Relaxed crystal structures

Zn2TeSe (P-4m2), relaxed in HSEsol:
{"group": "P-4m2", "cell": {"a": 4.144, "c": 5.839}, "sites": [["Zn", "2g", 0, 0.5, 0.2686], ["Te", "1a", 0, 0, 0], ["Se", "1c", 0.5, 0.5, 0.5]]}

ZnAlPSe (R3m), relaxed in HSEsol:
{"group": "R3m", "cell": {"a": 3.903, "c": 19.233}, "sites": [["Zn", "3a", 0, 0, 0], ["Al", "3a", 0, 0, 0.4913], ["P", "3a", 0, 0, 0.1212], ["Se", "3a", 0, 0, 0.6175]]}

ZnAlPSe (R3m), no spin, relaxed in HSEsol:
{"group": "R3m", "cell": {"a": 3.907, "c": 38.491}, "sites": [["Zn", "3a", 0, 0, 0], ["Se", "3a", 0, 0, 0.0618], ["Al", "3a", 0, 0, 0.2463], ["Se", "3a", 0, 0, 0.3095], ["Al", "3a", 0, 0, 0.4988], ["P", "3a", 0, 0, 0.5612], ["Zn", "3a", 0, 0, 0.7529], ["P", "3a", 0, 0, 0.8135]]}

ZnAlPS (R3m), relaxed in HSEsol:
{"group": "R3m", "cell": {"a": 3.827, "c": 18.677}, "sites": [["Zn", "3a", 0, 0, 0], ["Al", "3a", 0, 0, 0.4983], ["P", "3a", 0, 0, 0.1247], ["S", "3a", 0, 0, 0.6212]]}

ZnAlPS (R3m), relaxed in HSEsol:
{"group": "R3m", "cell": {"a": 3.829, "c": 37.427}, "sites": [["Zn", "3a", 0, 0, 0], ["S", "3a", 0, 0, 0.0606], ["Al", "3a", 0, 0, 0.2499], ["S", "3a", 0, 0, 0.3114], ["Al", "3a", 0, 0, 0.499], ["P", "3a", 0, 0, 0.5632], ["Zn", "3a", 0, 0, 0.7498], ["P", "3a", 0, 0, 0.8121]]}

AgZn2GaS4 (I-42m), relaxed in HSEsol:
{"group": "I-42m", "cell": {"a": 5.511, "c": 10.583}, "sites": [["Ag", "2a", 0, 0, 0], ["Zn", "4d", 0, 0.5, 0.25], ["Ga", "2b", 0, 0, 0.5], ["S", "8i", 0.2321, 0.2321, 0.3708]]}

MgZn2Se3 (Cc), relaxed in HSEsol:
{"group": "Cc", "cell": {"a": 7.01, "b": 12.171, "c": 6.998, "beta": 109.31}, "sites": [["Mg", "4a", 0, 0.0857, 0], ["Zn", "4a", 0.0005, 0.2528, 0.5001], ["Zn", "4a", 0.0016, 0.4171, 0.0002], ["Se", "4a", 0.3696, 0.4108, 0.1157], ["Se", "4a", 0.371, 0.243, 0.6288], ["Se", "4a", 0.3862, 0.0823, 0.1295]]}

MgZn2S3 (Cmc21), relaxed in HSEsol:
{"group": "Cmc2_1", "cell": {"a": 11.59, "b": 6.692, "c": 6.279}, "sites": [["Mg", "4a", 0, 0.1704, 0], ["Zn", "8b", 0.1685, 0.335, 0.4983], ["S", "4a", 0, 0.178, 0.6118], ["S", "8b", 0.1727, 0.3395, 0.1272]]}
